LiAl3As2Se2 (P-4m2)

This crystal was built from CuAl3As2Se2 (P-4m2; itself a constructed crystal) by replacing Cu by Li.

How was it computed?
r2SCAN: meta-GGA DFT (our DFT code), gave the structure
HSE06: hybrid DFT (VASP), at the r2SCAN geometry
PBEsol: plane-wave DFT (our DFT code), relaxed for itself
v2-sregTM: meta-GGA DFT (VASP), at the r2SCAN geometry

Computing times, on virtual CPUs of a shared AMD EPYC server
Method | k-points | One run
r2SCAN (our DFT code) | 6×6×2 | 30 s on 1 CPU
PBEsol (our DFT code) | 6×6×2 | 21 s on 1 CPU
v2-sregTM (VASP) | 6×6×2 | not given
mBJ (VASP) | 6×6×2 | not given
HSE06 (VASP) | 4×4×1 | not given
LC-ωPBE (VASP) | 4×4×1 | not given
One run is the wall time to compute the 8-atom cell from scratch, at fixed geometry with those k-points, plus any analysis of its bands, orbitals and charges, which differs between methods.

v2-sregTM is a simplified and regularised form of Tao and Mo's meta-GGA. v2-sregTM typically makes a semiconductor's gap 0.9 eV too narrow.

Where are the atoms?
The crystal is tetragonal (P-4m2). Its primitive cell in POSCAR format:
LiAl3As2Se2
1.0
3.9728 0 0
0 3.9728 0
0 0 11.6448
Al Li As Se
3 1 2 2
Direct
0 0 0.5
0.5 0.5 0.2548
0.5 0.5 0.7452
0 0 0
0 0.5 0.377
0.5 0 0.623
0 0.5 0.8652
0.5 0 0.1348

Li has 4 Se at 2.53 Å.

What does the calculation predict?
Property | r2SCAN | HSE06 | PBEsol | v2-sregTM
Band gap (eV) | 2.26 | 2.64 | 1.76 | 2.04
Formation energy (eV/atom) | −0.935 | n/a | −0.733 | n/a
Volume per atom (Å³) | 22.97 | n/a | 22.82 | n/a
Mean static permittivity | 8.4 | n/a | 9.3 | n/a
Bulk modulus (GPa) | n/a | n/a | 52 | n/a
Harmonic-mean electron mass (m_e) | 0.359 | n/a | 0.356 | 0.366
Harmonic-mean hole mass (m_e) | 0.47 | n/a | 0.40 | 0.48

In r2SCAN the gap is direct; the valence edge is mainly As p and Se p. LC-ωPBE typically makes a semiconductor's gap 4.5 eV too wide. The hybrid LC-ωPBE in the program VASP disagrees on the band gap, giving 7.23 eV.

What is known of its stability?
At 0 K, r2SCAN finds no imaginary vibration at the zone centre.